Relaxed crystal structures

NaBaAs (P63/mmc), relaxed in r2SCAN+rVV10:
{"group": "P6_3/mmc", "cell": {"a": 4.955, "c": 8.397}, "sites": [["Ba", "2a", 0, 0, 0], ["Na", "2d", "1/3", "2/3", 0.75], ["As", "2c", "1/3", "2/3", 0.25]]}

BaCd2As2 (I4/mmm), relaxed in r2SCAN+rVV10:
{"group": "I4/mmm", "cell": {"a": 4.325, "c": 13.938}, "sites": [["Ba", "2a", 0, 0, 0], ["Cd", "4d", 0, 0.5, 0.25], ["As", "4e", 0, 0, 0.3746]]}
